Relaxed point defects in Pt2Se3 (R-3m)

Each is one defect in a periodic cell, named by the atoms that it adds and removes. Nearby atoms may have rearranged, and its site needn't be the most stable one. Unless it was free, the lattice is the bulk crystal's, which may come from another functional.

One Pt vacancy (Pt27Se42), relaxed in r2SCAN+rVV10:
69
Lattice="-7.4808 -6.4786 0 1.8702 -9.7179 0 0 -2.1595 16.7113" pbc="T T T"
Se -5.606 -14.041 1.339
Se -3.741 -10.799 1.334
Se -0.003 -10.795 1.329
Se -5.611 -7.568 1.33
Se -1.868 -7.561 1.334
Se -3.74 -4.321 1.328
Se -0.005 -4.321 1.325
Pt -5.61 -16.202 2.618
Pt -3.737 -12.962 2.621
Pt -5.613 -9.726 2.617
Pt -1.874 -9.718 2.62
Pt -3.742 -6.481 2.614
Pt 0.001 -6.48 2.619
Pt -1.87 -3.239 2.612
Se -5.609 -11.881 3.919
Se -1.868 -11.88 3.918
Se -3.75 -8.634 3.923
Se -0.004 -8.641 3.919
Se -5.609 -5.411 3.918
Se -1.874 -5.398 3.911
Se 0.006 -2.164 3.917
Se -1.915 -7.536 6.365
Se -3.688 -10.784 6.503
Se 0 -4.39 6.49
Se -3.721 -4.302 6.456
Se -5.62 -14.184 6.583
Se 0.146 -10.702 6.565
Se -5.683 -7.545 6.567
Pt -3.743 -12.98 7.612
Pt -5.588 -9.726 7.586
Pt -1.835 -9.681 7.563
Pt -3.762 -6.491 7.556
Pt -0.025 -6.52 7.577
Pt -1.849 -3.22 7.577
Pt 0.931 -9.176 8.369
Pt -1.876 -11.851 9.121
Pt -1.902 -5.388 9.148
Pt -3.783 -15.15 9.171
Pt -5.64 -11.893 9.157
Pt -3.727 -8.622 9.178
Pt 0.016 -2.115 9.157
Se -5.763 -14.129 10.171
Se -1.93 -14.047 10.231
Se 0.001 -10.649 10.153
Se -1.805 -7.569 10.164
Se -0.008 -4.246 10.243
Se -3.768 -10.811 10.277
Se -5.574 -7.577 10.368
Se -5.615 -16.19 12.814
Se -3.75 -12.951 12.816
Se -0.009 -12.95 12.814
Se -5.614 -9.715 12.822
Se -1.88 -9.702 12.815
Se -3.739 -6.479 12.811
Se -0.013 -6.471 12.816
Pt -3.745 -15.113 14.113
Pt -5.618 -11.874 14.121
Pt -1.881 -11.869 14.112
Pt -3.747 -8.632 14.119
Pt -0.008 -8.629 14.115
Pt -1.876 -5.388 14.116
Pt -0.008 -2.154 14.114
Se -5.615 -14.036 15.404
Se -1.877 -14.031 15.4
Se -3.749 -10.792 15.405
Se -0.012 -10.79 15.394
Se -5.621 -7.552 15.399
Se -1.878 -7.546 15.404
Se -0.003 -4.313 15.408

One Se vacancy (Pt28Se41), relaxed in r2SCAN+rVV10:
69
Lattice="-7.4808 -6.4786 0 1.8702 -9.7179 0 0 -2.1595 16.7113" pbc="T T T"
Se -5.611 -14.036 1.315
Se -3.731 -10.791 1.327
Se -0.004 -10.799 1.318
Se -5.609 -7.571 1.328
Se -1.882 -7.552 1.328
Se -3.738 -4.322 1.319
Se 0.002 -4.315 1.318
Pt -5.613 -16.199 2.598
Pt -3.738 -12.958 2.598
Pt -5.607 -9.723 2.616
Pt -1.868 -9.713 2.615
Pt -3.746 -6.479 2.616
Pt -0.001 -6.476 2.598
Pt -1.87 -3.239 2.605
Se -5.608 -11.893 3.91
Se -1.872 -11.881 3.906
Se -3.74 -8.639 3.916
Se 0.012 -8.628 3.909
Se -5.626 -5.393 3.91
Se -1.866 -5.398 3.906
Se -0.003 -2.156 3.906
Se -3.769 -10.851 6.437
Se 0.031 -10.762 6.424
Se -1.808 -7.557 6.439
Se -5.642 -7.506 6.438
Se 0.016 -4.363 6.425
Se -3.787 -4.309 6.425
Pt -5.611 -9.699 7.531
Pt -1.886 -9.729 7.531
Pt -3.723 -6.487 7.531
Pt -1.87 -3.239 7.514
Pt -5.621 -16.159 7.591
Pt -3.768 -12.985 7.592
Pt 0.039 -6.488 7.592
Pt -3.721 -15.137 9.143
Pt -1.866 -11.888 9.106
Pt -5.601 -11.849 9.144
Pt -3.74 -8.638 9.139
Pt -0.027 -8.644 9.143
Pt -1.862 -5.39 9.106
Pt -0.011 -2.157 9.106
Se -5.61 -14.036 10.197
Se -1.81 -14.077 10.265
Se -3.736 -10.785 10.3
Se -0.065 -10.829 10.264
Se -5.601 -7.567 10.3
Se -1.882 -7.562 10.3
Se 0.005 -4.246 10.264
Se -5.607 -16.193 12.817
Se -3.745 -12.956 12.818
Se 0.001 -12.957 12.814
Se -5.61 -9.712 12.819
Se -1.873 -9.718 12.818
Se -3.737 -6.48 12.818
Se 0.001 -6.483 12.817
Pt -3.742 -15.117 14.118
Pt -5.61 -11.878 14.117
Pt -1.873 -11.877 14.115
Pt -3.74 -8.637 14.122
Pt 0.001 -8.636 14.118
Pt -1.868 -5.401 14.115
Pt 0.002 -2.155 14.116
Se -5.61 -14.036 15.408
Se -1.87 -14.04 15.4
Se -3.74 -10.797 15.405
Se -0.004 -10.795 15.399
Se -5.61 -7.559 15.406
Se -1.871 -7.558 15.406
Se 0.004 -4.317 15.4
